Relaxed surfaces of BGe17Co18 (Cm)

Miller indices refer to the conventional cell with roughly a = 17.1 Å, b = 7.5 Å, c = 8.6 Å, beta = 120.0°. A slab's termination, or an adsorbate's site, needn't be the most stable one. Unless it was free, the lattice is the bulk crystal's, which may come from another functional.

A (010) slab (3 B, 54 Co and 51 Ge atoms), relaxed in r2SCAN with the first 36 atoms held:
108
Lattice="8.5628 0 0 0.0014 14.8325 0 0 0 23.5556" pbc="T T F"
Ge 2.869 4.935 10.844
Co 4.84 6.15 10.767
Co 2.908 7.566 10.775
Co 5.1 8.532 10.772
Ge 2.843 9.881 10.847
Ge 2.855 0.016 10.942
Co 4.886 1.16 10.904
Co 2.844 2.603 10.876
Co 0.561 3.613 10.899
Co 5.117 3.651 10.935
Co 7.132 5.125 10.933
Co 0.874 6.093 10.914
Ge 7.137 7.432 10.878
Co 0.606 8.576 10.916
Co 7.126 10.02 10.944
Co 4.843 11.03 10.921
Co 0.836 11.068 10.885
Co 2.852 12.541 10.887
Co 5.157 13.509 10.906
Co 7.189 0.15 11.045
Co 0.817 1.116 11.048
Ge 7.123 2.465 10.973
Ge 7.151 12.351 10.976
Co 0.56 13.566 11.053
B -0.001 0.001 12.788
Ge 1.438 2.49 12.788
Ge 4.259 2.473 12.788
Ge 0.017 4.947 12.788
Ge 5.651 5.042 12.788
Ge 1.524 7.414 12.788
Ge 4.277 7.415 12.788
Ge 5.646 9.795 12.788
Ge 0.028 9.887 12.788
Ge 1.453 12.346 12.788
Ge 4.27 12.356 12.788
Ge 5.703 14.822 12.788
Ge 2.865 0.005 6.896
Ge 7.146 2.45 6.876
Ge 7.151 12.378 6.876
Ge 2.85 4.941 6.974
Ge 7.102 7.414 6.962
Ge 2.851 9.897 6.972
Co 7.15 0.001 7.209
Co 0.717 1.215 7.207
Co 5.001 1.229 7.178
Co 2.839 2.482 7.193
Co 0.691 3.699 7.176
Co 5.022 3.724 7.179
Co 7.12 4.965 7.171
Co 0.736 6.199 7.183
Co 0.722 8.633 7.183
Co 7.122 9.88 7.172
Co 0.702 11.133 7.183
Co 5.011 11.094 7.178
Co 2.842 12.364 7.185
Co 0.716 13.615 7.205
Co 5.008 13.588 7.17
Co 2.947 7.442 7.438
Co 4.918 6.241 7.462
Co 4.958 8.567 7.457
Ge 1.393 2.446 9.023
Ge 4.293 2.467 8.996
Ge 5.763 4.877 9.037
Ge 8.561 4.941 9.001
Ge 1.364 7.412 9.031
B 4.269 7.419 9.044
Ge 8.557 9.892 9.002
Ge 5.754 9.955 9.037
Ge 1.408 12.395 9.024
Ge 4.287 12.363 8.995
Ge 5.741 14.822 9.024
Ge 0.002 14.831 9.066
Co 7.208 0.157 14.459
Co 0.822 1.1 14.462
Co 0.553 13.582 14.456
Ge 7.133 2.466 14.639
Co 5.138 3.627 14.638
Co 7.13 10.046 14.628
Ge 7.152 12.356 14.636
Ge 2.867 0.014 14.678
Co 4.902 1.159 14.671
Co 2.854 2.576 14.745
Co 0.564 3.62 14.686
Co 7.126 5.108 14.651
Co 0.861 6.11 14.696
Ge 7.182 7.416 14.748
Co 0.595 8.59 14.686
Co 4.85 11.024 14.669
Co 0.811 11.085 14.711
Co 2.858 12.544 14.72
Co 5.164 13.502 14.673
Ge 2.833 4.895 14.788
Co 4.832 6.087 14.789
Co 2.859 7.6 14.769
Co 5.154 8.55 14.773
Ge 2.822 9.929 14.77
B 4.27 7.423 16.001
Ge 8.551 0.001 16.512
Ge 5.855 14.829 16.54
Ge 1.318 2.346 16.562
Ge 4.368 2.472 16.628
Ge 5.715 4.908 16.639
Ge 8.521 4.948 16.617
Ge 5.737 9.888 16.637
Ge 8.504 9.888 16.617
Ge 4.342 12.354 16.625
Ge 1.342 12.506 16.562
Ge 1.444 7.434 16.68

A (010) slab (3 B, 54 Co and 51 Ge atoms), relaxed in r2SCAN with the first 60 atoms held:
108
Lattice="8.5628 0 0 0.0014 14.8325 0 0 0 23.5556" pbc="T T F"
Ge 2.865 0.005 5.646
Ge 7.146 2.45 5.626
Ge 7.151 12.378 5.626
Ge 2.85 4.941 5.724
Ge 7.102 7.414 5.712
Ge 2.851 9.897 5.722
Co 5.001 1.229 5.928
Co 2.839 2.482 5.943
Co 0.691 3.699 5.926
Co 5.022 3.724 5.929
Co 7.12 4.965 5.921
Co 0.736 6.199 5.933
Co 0.722 8.633 5.933
Co 7.122 9.88 5.922
Co 0.702 11.133 5.933
Co 5.011 11.094 5.928
Co 2.842 12.364 5.935
Co 5.008 13.588 5.92
Co 7.15 0.001 5.959
Co 0.717 1.215 5.957
Co 0.716 13.615 5.955
Co 4.918 6.241 6.212
Co 2.947 7.442 6.188
Co 4.958 8.567 6.207
Ge 4.293 2.467 7.746
Ge 4.287 12.363 7.745
Ge 1.393 2.446 7.773
Ge 5.763 4.877 7.787
Ge 8.561 4.941 7.751
Ge 1.364 7.412 7.781
B 4.269 7.419 7.794
Ge 8.557 9.892 7.752
Ge 5.754 9.955 7.787
Ge 1.408 12.395 7.774
Ge 0.002 14.831 7.816
Ge 5.741 14.822 7.774
Co 4.84 6.15 9.517
Co 2.908 7.566 9.525
Co 5.1 8.532 9.522
Co 2.844 2.603 9.626
Co 0.561 3.613 9.649
Ge 2.869 4.935 9.594
Ge 7.137 7.432 9.628
Ge 2.843 9.881 9.597
Co 0.836 11.068 9.635
Co 2.852 12.541 9.637
Ge 2.855 0.016 9.692
Co 4.886 1.16 9.654
Ge 7.123 2.465 9.723
Co 5.117 3.651 9.685
Co 7.132 5.125 9.683
Co 0.874 6.093 9.664
Co 0.606 8.576 9.666
Co 7.126 10.02 9.694
Co 4.843 11.03 9.671
Ge 7.151 12.351 9.726
Co 5.157 13.509 9.656
Co 7.189 0.15 9.795
Co 0.817 1.116 9.798
Co 0.56 13.566 9.803
B 0.005 0.001 11.429
Ge 1.489 2.563 11.542
Ge 5.654 5.029 11.521
Ge 1.488 7.414 11.541
Ge 4.268 7.411 11.524
Ge 5.654 9.81 11.52
Ge 1.506 12.283 11.542
Ge 5.615 14.81 11.522
Ge 4.245 2.475 11.561
Ge 0.025 4.968 11.559
Ge 0.037 9.88 11.556
Ge 4.264 12.345 11.564
Co 7.213 0.155 13.108
Co 0.821 1.099 13.131
Co 0.555 13.587 13.125
Ge 2.865 0.014 13.429
Co 4.909 1.159 13.429
Ge 7.135 2.462 13.352
Co 0.56 3.623 13.444
Co 5.144 3.629 13.383
Co 7.12 5.11 13.398
Co 7.124 10.043 13.373
Co 4.854 11.016 13.425
Ge 7.157 12.355 13.36
Co 5.169 13.498 13.433
Co 2.856 2.572 13.542
Co 0.858 6.114 13.476
Co 4.83 6.086 13.53
Ge 7.179 7.417 13.499
Co 2.856 7.6 13.504
Co 5.153 8.549 13.499
Co 0.594 8.588 13.455
Ge 2.822 9.927 13.534
Co 0.805 11.088 13.48
Co 2.861 12.54 13.51
Ge 2.832 4.898 13.565
B 4.269 7.432 14.737
Ge 8.537 0.005 15.191
Ge 5.907 -0.001 15.256
Ge 1.27 2.302 15.285
Ge 1.3 12.555 15.287
Ge 4.409 2.481 15.385
Ge 5.713 4.913 15.388
Ge 8.498 4.945 15.372
Ge 1.47 7.444 15.446
Ge 5.73 9.863 15.387
Ge 8.482 9.882 15.372
Ge 4.375 12.342 15.386

A (010) slab (3 B, 54 Co and 51 Ge atoms), relaxed in r2SCAN with the first 48 atoms held:
108
Lattice="8.5628 0 0 0.0014 14.8325 0 0 0 23.5556" pbc="T T F"
Ge 1.444 7.434 5.626
Ge 1.318 2.346 5.743
Ge 4.368 2.472 5.678
Ge 5.715 4.908 5.666
Ge 8.521 4.948 5.688
Ge 5.737 9.888 5.669
Ge 8.504 9.888 5.689
Ge 4.342 12.354 5.681
Ge 1.342 12.506 5.744
Ge 8.551 0.001 5.793
Ge 5.855 14.829 5.765
B 4.27 7.423 6.305
Ge 2.833 4.895 7.518
Co 4.832 6.087 7.517
Co 2.859 7.6 7.537
Co 5.154 8.55 7.533
Ge 2.822 9.929 7.535
Ge 2.867 0.014 7.628
Co 4.902 1.159 7.634
Co 2.854 2.576 7.56
Co 0.564 3.62 7.62
Co 0.861 6.11 7.61
Ge 7.182 7.416 7.558
Co 0.595 8.59 7.62
Co 4.85 11.024 7.636
Co 0.811 11.085 7.595
Co 2.858 12.544 7.585
Co 5.164 13.502 7.633
Ge 7.133 2.466 7.666
Co 5.138 3.627 7.668
Co 7.126 5.108 7.654
Co 7.13 10.046 7.678
Ge 7.152 12.356 7.669
Co 7.208 0.157 7.847
Co 0.822 1.1 7.844
Co 0.553 13.582 7.85
B -0.001 0.001 9.517
Ge 1.438 2.49 9.517
Ge 4.259 2.473 9.517
Ge 0.017 4.947 9.517
Ge 5.651 5.042 9.517
Ge 1.524 7.414 9.517
Ge 4.277 7.415 9.517
Ge 5.646 9.795 9.517
Ge 0.028 9.887 9.517
Ge 1.453 12.346 9.517
Ge 4.27 12.356 9.517
Ge 5.703 14.822 9.517
Co 0.57 13.571 11.246
Co 7.184 0.135 11.259
Co 0.803 1.126 11.253
Ge 2.848 0.015 11.386
Co 4.892 1.169 11.411
Ge 7.128 2.46 11.356
Co 2.847 2.587 11.429
Co 0.575 3.623 11.413
Co 5.105 3.651 11.372
Co 7.139 5.107 11.369
Co 0.865 6.095 11.387
Ge 7.129 7.431 11.45
Co 0.612 8.583 11.388
Co 7.131 10.018 11.362
Co 4.853 11.046 11.381
Co 0.828 11.07 11.423
Ge 7.148 12.361 11.354
Co 2.853 12.528 11.423
Co 5.133 13.518 11.411
Ge 2.876 4.94 11.481
Co 4.868 6.161 11.541
Co 2.903 7.54 11.532
Co 5.079 8.551 11.536
Ge 2.849 9.874 11.48
Ge 0.001 14.831 13.239
Ge 1.395 2.447 13.286
Ge 4.291 2.468 13.317
Ge 5.766 4.872 13.271
Ge 8.562 4.941 13.309
Ge 1.359 7.411 13.276
B 4.268 7.42 13.262
Ge 8.557 9.892 13.307
Ge 5.757 9.962 13.27
Ge 1.408 12.393 13.284
Ge 4.285 12.364 13.319
Ge 5.737 14.824 13.288
Co 4.92 6.242 14.842
Co 4.954 8.57 14.846
Co 2.947 7.439 14.866
Co 7.151 0.001 15.099
Co 0.716 1.215 15.1
Co 5.001 1.231 15.135
Co 2.838 2.483 15.118
Co 0.692 3.699 15.133
Co 5.021 3.727 15.13
Co 7.121 4.965 15.137
Co 0.734 6.199 15.126
Co 0.721 8.632 15.125
Co 7.122 9.88 15.136
Co 0.701 11.133 15.126
Co 5.011 11.094 15.132
Co 2.839 12.363 15.126
Co 0.715 13.615 15.101
Co 5.007 13.589 15.143
Ge 2.85 4.942 15.336
Ge 7.099 7.415 15.345
Ge 2.849 9.896 15.337
Ge 2.864 0.005 15.415
Ge 7.146 2.451 15.434
Ge 7.15 12.379 15.434

A (010) slab with Cl added as an adsorbate (3 B, 1 Cl, 54 Co and 51 Ge atoms), relaxed in r2SCAN with the first 60 atoms held:
109
Lattice="8.5628 0 0 0.0014 14.8325 0 0 0 23.5556" pbc="T T F"
Ge 2.865 0.005 5.646
Ge 7.146 2.45 5.626
Ge 7.151 12.378 5.626
Ge 2.85 4.941 5.724
Ge 7.102 7.414 5.712
Ge 2.851 9.897 5.722
Co 5.001 1.229 5.928
Co 2.839 2.482 5.943
Co 0.691 3.699 5.926
Co 5.022 3.724 5.929
Co 7.12 4.965 5.921
Co 0.736 6.199 5.933
Co 0.722 8.633 5.933
Co 7.122 9.88 5.922
Co 0.702 11.133 5.933
Co 5.011 11.094 5.928
Co 2.842 12.364 5.935
Co 5.008 13.588 5.92
Co 7.15 0.001 5.959
Co 0.717 1.215 5.957
Co 0.716 13.615 5.955
Co 4.918 6.241 6.212
Co 2.947 7.442 6.188
Co 4.958 8.567 6.207
Ge 4.293 2.467 7.746
Ge 4.287 12.363 7.745
Ge 1.393 2.446 7.773
Ge 5.763 4.877 7.787
Ge 8.561 4.941 7.751
Ge 1.364 7.412 7.781
B 4.269 7.419 7.794
Ge 8.557 9.892 7.752
Ge 5.754 9.955 7.787
Ge 1.408 12.395 7.774
Ge 0.002 14.831 7.816
Ge 5.741 14.822 7.774
Co 4.84 6.15 9.517
Co 2.908 7.566 9.525
Co 5.1 8.532 9.522
Co 2.844 2.603 9.626
Co 0.561 3.613 9.649
Ge 2.869 4.935 9.594
Ge 7.137 7.432 9.628
Ge 2.843 9.881 9.597
Co 0.836 11.068 9.635
Co 2.852 12.541 9.637
Ge 2.855 0.016 9.692
Co 4.886 1.16 9.654
Ge 7.123 2.465 9.723
Co 5.117 3.651 9.685
Co 7.132 5.125 9.683
Co 0.874 6.093 9.664
Co 0.606 8.576 9.666
Co 7.126 10.02 9.694
Co 4.843 11.03 9.671
Ge 7.151 12.351 9.726
Co 5.157 13.509 9.656
Co 7.189 0.15 9.795
Co 0.817 1.116 9.798
Co 0.56 13.566 9.803
B 0.006 0.003 11.423
Ge 1.494 2.564 11.546
Ge 0.03 4.958 11.541
Ge 5.632 5.062 11.525
Ge 5.623 9.776 11.527
Ge 0.052 9.887 11.534
Ge 1.517 12.281 11.546
Ge 5.615 14.815 11.515
Ge 4.235 2.472 11.55
Ge 1.522 7.407 11.557
Ge 4.254 7.413 11.578
Ge 4.257 12.351 11.554
Co 7.219 0.157 13.095
Co 0.831 1.093 13.131
Co 0.556 13.58 13.124
Ge 7.136 2.465 13.323
Co 5.142 3.629 13.342
Co 7.127 10.045 13.318
Ge 7.159 12.353 13.321
Ge 2.874 0.015 13.428
Co 4.915 1.164 13.415
Co 0.563 3.62 13.444
Co 7.129 5.108 13.356
Co 0.842 6.095 13.446
Co 0.564 8.574 13.409
Co 4.848 11.034 13.395
Co 5.176 13.505 13.411
Ge 7.125 7.421 13.508
Co 0.827 11.07 13.476
Co 2.869 12.541 13.528
Co 2.861 2.584 13.554
Ge 2.853 4.926 13.603
Co 4.851 6.108 13.619
Co 2.848 7.559 13.641
Co 5.106 8.569 13.607
Ge 2.838 9.883 13.579
B 4.288 7.419 15.021
Ge 5.903 0 15.244
Ge 8.525 0.004 15.184
Ge 1.261 2.298 15.281
Ge 5.776 4.809 15.334
Ge 8.481 9.899 15.35
Ge 5.81 9.994 15.332
Ge 1.289 12.561 15.276
Ge 4.42 2.463 15.379
Ge 8.479 4.931 15.364
Ge 1.278 7.436 15.408
Ge 4.411 12.374 15.38
Cl 4.306 7.421 16.813

A (010) slab with Cl added as an adsorbate (3 B, 1 Cl, 54 Co and 51 Ge atoms), relaxed in r2SCAN with the first 48 atoms held:
109
Lattice="8.5628 0 0 0.0014 14.8325 0 0 0 23.5556" pbc="T T F"
Ge 1.444 7.434 5.626
Ge 1.318 2.346 5.743
Ge 4.368 2.472 5.678
Ge 5.715 4.908 5.666
Ge 8.521 4.948 5.688
Ge 5.737 9.888 5.669
Ge 8.504 9.888 5.689
Ge 4.342 12.354 5.681
Ge 1.342 12.506 5.744
Ge 8.551 0.001 5.793
Ge 5.855 14.829 5.765
B 4.27 7.423 6.305
Ge 2.833 4.895 7.518
Co 4.832 6.087 7.517
Co 2.859 7.6 7.537
Co 5.154 8.55 7.533
Ge 2.822 9.929 7.535
Ge 2.867 0.014 7.628
Co 4.902 1.159 7.634
Co 2.854 2.576 7.56
Co 0.564 3.62 7.62
Co 0.861 6.11 7.61
Ge 7.182 7.416 7.558
Co 0.595 8.59 7.62
Co 4.85 11.024 7.636
Co 0.811 11.085 7.595
Co 2.858 12.544 7.585
Co 5.164 13.502 7.633
Ge 7.133 2.466 7.666
Co 5.138 3.627 7.668
Co 7.126 5.108 7.654
Co 7.13 10.046 7.678
Ge 7.152 12.356 7.669
Co 7.208 0.157 7.847
Co 0.822 1.1 7.844
Co 0.553 13.582 7.85
B -0.001 0.001 9.517
Ge 1.438 2.49 9.517
Ge 4.259 2.473 9.517
Ge 0.017 4.947 9.517
Ge 5.651 5.042 9.517
Ge 1.524 7.414 9.517
Ge 4.277 7.415 9.517
Ge 5.646 9.795 9.517
Ge 0.028 9.887 9.517
Ge 1.453 12.346 9.517
Ge 4.27 12.356 9.517
Ge 5.703 14.822 9.517
Co 0.565 13.567 11.24
Co 7.181 0.131 11.258
Co 0.803 1.125 11.261
Ge 7.142 12.36 11.349
Ge 2.846 0.014 11.389
Co 4.89 1.173 11.413
Ge 7.131 2.453 11.357
Co 2.846 2.595 11.438
Co 0.572 3.625 11.423
Co 5.111 3.657 11.375
Co 7.154 5.109 11.36
Co 0.873 6.082 11.391
Ge 7.121 7.434 11.443
Co 0.608 8.571 11.394
Co 7.129 10.016 11.36
Co 0.828 11.062 11.42
Co 4.854 11.055 11.375
Co 2.848 12.527 11.422
Co 5.125 13.523 11.405
Ge 2.89 4.945 11.489
Co 2.901 7.544 11.527
Co 5.07 8.567 11.517
Ge 2.848 9.877 11.472
Co 4.882 6.173 11.569
B 4.255 7.491 13.23
Ge 0.003 14.801 13.234
Ge 1.378 2.456 13.293
Ge 4.292 2.49 13.319
Ge 5.84 4.864 13.264
Ge 1.349 7.372 13.279
Ge 8.558 9.874 13.3
Ge 5.749 9.978 13.257
Ge 1.405 12.368 13.285
Ge 4.275 12.369 13.312
Ge 5.718 14.82 13.282
Ge 0.021 4.935 13.357
Co 4.96 6.294 14.746
Co 2.948 7.516 14.841
Co 4.895 8.644 14.847
Co 0.774 1.163 15.078
Co 4.93 1.218 15.124
Co 2.831 2.556 15.111
Co 5.139 3.721 15.109
Co 0.694 8.583 15.107
Co 7.12 9.954 15.119
Co 0.684 11.094 15.131
Co 5.006 11.107 15.13
Co 2.835 12.355 15.123
Co 0.689 13.568 15.103
Co 4.987 13.595 15.142
Co 7.137 14.765 15.076
Co 0.487 3.561 15.212
Co 7.121 5.257 15.196
Co 0.971 6.073 15.2
Ge 3.059 4.981 15.262
Ge 7.018 7.607 15.293
Ge 2.815 9.942 15.338
Ge 7.085 2.25 15.396
Ge 7.124 12.372 15.44
Ge 2.849 14.785 15.407
Cl 0.012 4.959 16.886

A (010) slab with OH added as an adsorbate (3 B, 54 Co, 51 Ge, 1 H and 1 O atoms), relaxed in r2SCAN with the first 60 atoms held:
110
Lattice="8.5628 0 0 0.0014 14.8325 0 0 0 23.5556" pbc="T T F"
Ge 2.865 0.005 5.646
Ge 7.146 2.45 5.626
Ge 7.151 12.378 5.626
Ge 2.85 4.941 5.724
Ge 7.102 7.414 5.712
Ge 2.851 9.897 5.722
Co 5.001 1.229 5.928
Co 2.839 2.482 5.943
Co 0.691 3.699 5.926
Co 5.022 3.724 5.929
Co 7.12 4.965 5.921
Co 0.736 6.199 5.933
Co 0.722 8.633 5.933
Co 7.122 9.88 5.922
Co 0.702 11.133 5.933
Co 5.011 11.094 5.928
Co 2.842 12.364 5.935
Co 5.008 13.588 5.92
Co 7.15 0.001 5.959
Co 0.717 1.215 5.957
Co 0.716 13.615 5.955
Co 4.918 6.241 6.212
Co 2.947 7.442 6.188
Co 4.958 8.567 6.207
Ge 4.293 2.467 7.746
Ge 4.287 12.363 7.745
Ge 1.393 2.446 7.773
Ge 5.763 4.877 7.787
Ge 8.561 4.941 7.751
Ge 1.364 7.412 7.781
B 4.269 7.419 7.794
Ge 8.557 9.892 7.752
Ge 5.754 9.955 7.787
Ge 1.408 12.395 7.774
Ge 0.002 14.831 7.816
Ge 5.741 14.822 7.774
Co 4.84 6.15 9.517
Co 2.908 7.566 9.525
Co 5.1 8.532 9.522
Co 2.844 2.603 9.626
Co 0.561 3.613 9.649
Ge 2.869 4.935 9.594
Ge 7.137 7.432 9.628
Ge 2.843 9.881 9.597
Co 0.836 11.068 9.635
Co 2.852 12.541 9.637
Ge 2.855 0.016 9.692
Co 4.886 1.16 9.654
Ge 7.123 2.465 9.723
Co 5.117 3.651 9.685
Co 7.132 5.125 9.683
Co 0.874 6.093 9.664
Co 0.606 8.576 9.666
Co 7.126 10.02 9.694
Co 4.843 11.03 9.671
Ge 7.151 12.351 9.726
Co 5.157 13.509 9.656
Co 7.189 0.15 9.795
Co 0.817 1.116 9.798
Co 0.56 13.566 9.803
B 0.007 0.004 11.423
Ge 1.497 2.563 11.545
Ge 0.029 4.956 11.541
Ge 5.635 5.059 11.528
Ge 5.627 9.781 11.529
Ge 0.05 9.887 11.535
Ge 1.52 12.28 11.545
Ge 5.615 14.817 11.513
Ge 4.237 2.476 11.553
Ge 1.515 7.407 11.554
Ge 4.252 7.414 11.571
Ge 4.258 12.35 11.556
Co 7.221 0.157 13.093
Co 0.834 1.091 13.13
Co 0.557 13.578 13.124
Ge 7.137 2.465 13.325
Co 7.128 10.051 13.324
Ge 7.158 12.357 13.32
Ge 2.878 0.016 13.427
Co 4.92 1.166 13.413
Co 0.568 3.615 13.44
Co 5.141 3.634 13.352
Co 7.13 5.094 13.362
Co 0.846 6.088 13.44
Co 0.553 8.567 13.406
Co 4.857 11.04 13.402
Co 5.174 13.511 13.409
Ge 7.118 7.412 13.508
Co 0.836 11.065 13.471
Co 2.871 12.542 13.528
Co 2.862 2.58 13.554
Ge 2.862 4.926 13.599
Co 4.861 6.118 13.611
Co 2.846 7.564 13.615
Co 5.108 8.57 13.592
Ge 2.847 9.885 13.576
B 4.211 7.415 15.046
Ge 5.904 0.001 15.244
Ge 8.526 0.004 15.182
Ge 1.264 2.297 15.279
Ge 5.768 4.815 15.347
Ge 8.485 9.901 15.343
Ge 5.81 9.983 15.34
Ge 1.292 12.56 15.273
Ge 4.425 2.461 15.377
Ge 8.484 4.928 15.358
Ge 1.287 7.436 15.395
Ge 4.417 12.374 15.378
O 4.156 7.45 16.404
H 4.975 7.236 16.862
